Relaxed structures: P63/mmc MoS2(0001) on F-43m ZnSe(110)

10 cells of MoS2(0001) on 4 of ZnSe(110), with [1-100] along [001]; the film is strained by +2.6% and +0.6% in the plane and −0.3% along its normal. The learned potential PET-MAD placed the film on the substrate, for up to three pairs of terminations. DFT then relaxed up to 6 Å on each side of the interface, with the rest of the substrate held and the rest of the film rigid, and the same atoms of each slab alone.

The strained slab of P63/mmc MoS2(0001) alone (40 Mo and 80 S atoms), relaxed in r2SCAN+rVV10:
120
Lattice="0 5.6447 0 -15.9657 0 0 0 0 34.56" pbc="T T F"
S -14.691 0.182 6.503
S -11.498 0.182 6.503
S -8.305 0.182 6.503
S -5.112 0.182 6.503
S -1.918 0.182 6.503
S -13.094 3.005 6.503
S -9.901 3.005 6.503
S -6.708 3.005 6.503
S -3.515 3.005 6.503
S -0.322 3.005 6.503
Mo -14.691 2.059 8.041
Mo -11.498 2.059 8.041
Mo -8.305 2.059 8.041
Mo -5.112 2.059 8.041
Mo -1.918 2.059 8.041
Mo -13.094 4.881 8.041
Mo -9.901 4.881 8.041
Mo -6.708 4.881 8.041
Mo -3.515 4.881 8.041
Mo -0.322 4.881 8.041
S -14.691 0.182 9.58
S -11.498 0.182 9.58
S -8.305 0.182 9.58
S -5.112 0.182 9.579
S -1.918 0.183 9.58
S -13.094 3.005 9.58
S -9.901 3.005 9.58
S -6.708 3.005 9.58
S -3.515 3.005 9.58
S -0.322 3.005 9.58
S -14.692 2.058 12.647
S -11.499 2.058 12.647
S -8.306 2.058 12.647
S -5.113 2.058 12.647
S -1.919 2.058 12.647
S -13.095 4.881 12.647
S -9.902 4.881 12.647
S -6.709 4.881 12.647
S -3.516 4.881 12.647
S -0.323 4.881 12.647
Mo -14.692 0.181 14.19
Mo -11.499 0.181 14.19
Mo -8.306 0.181 14.19
Mo -5.112 0.181 14.19
Mo -1.919 0.181 14.19
Mo -13.095 3.004 14.19
Mo -9.902 3.004 14.19
Mo -6.709 3.004 14.19
Mo -3.516 3.004 14.19
Mo -0.323 3.004 14.19
S -14.692 2.058 15.733
S -11.499 2.058 15.733
S -8.306 2.058 15.733
S -5.113 2.058 15.733
S -1.92 2.058 15.733
S -13.095 4.881 15.733
S -9.902 4.881 15.733
S -6.709 4.881 15.733
S -3.516 4.881 15.733
S -0.323 4.881 15.733
S -14.694 0.183 18.826
S -11.501 0.183 18.826
S -8.308 0.183 18.826
S -5.115 0.183 18.826
S -1.921 0.183 18.826
S -13.098 3.006 18.826
S -9.904 3.006 18.826
S -6.711 3.006 18.826
S -3.518 3.006 18.826
S -0.325 3.006 18.826
Mo -14.694 2.061 20.369
Mo -11.501 2.061 20.369
Mo -8.308 2.061 20.369
Mo -5.115 2.061 20.369
Mo -1.921 2.061 20.369
Mo -13.097 4.883 20.369
Mo -9.904 4.883 20.369
Mo -6.711 4.883 20.369
Mo -3.518 4.883 20.369
Mo -0.325 4.883 20.369
S -14.694 0.183 21.913
S -11.501 0.183 21.913
S -8.308 0.183 21.913
S -5.115 0.183 21.913
S -1.921 0.183 21.913
S -13.098 3.005 21.913
S -9.904 3.005 21.913
S -6.711 3.005 21.913
S -3.518 3.005 21.913
S -0.325 3.005 21.913
S -14.696 2.067 24.957
S -11.503 2.067 24.957
S -8.31 2.067 24.957
S -5.117 2.067 24.957
S -1.924 2.067 24.957
S -13.1 4.889 24.957
S -9.906 4.889 24.957
S -6.713 4.889 24.957
S -3.52 4.889 24.957
S -0.327 4.889 24.957
Mo -14.696 0.189 26.5
Mo -11.503 0.189 26.5
Mo -8.31 0.189 26.5
Mo -5.117 0.189 26.5
Mo -1.924 0.189 26.5
Mo -13.1 3.012 26.5
Mo -9.906 3.012 26.5
Mo -6.713 3.012 26.5
Mo -3.52 3.012 26.5
Mo -0.327 3.012 26.5
S -14.695 2.066 28.042
S -11.502 2.066 28.042
S -8.309 2.066 28.042
S -5.116 2.066 28.042
S -1.923 2.066 28.042
S -13.099 4.888 28.042
S -9.906 4.888 28.042
S -6.713 4.888 28.042
S -3.519 4.888 28.042
S -0.326 4.888 28.042
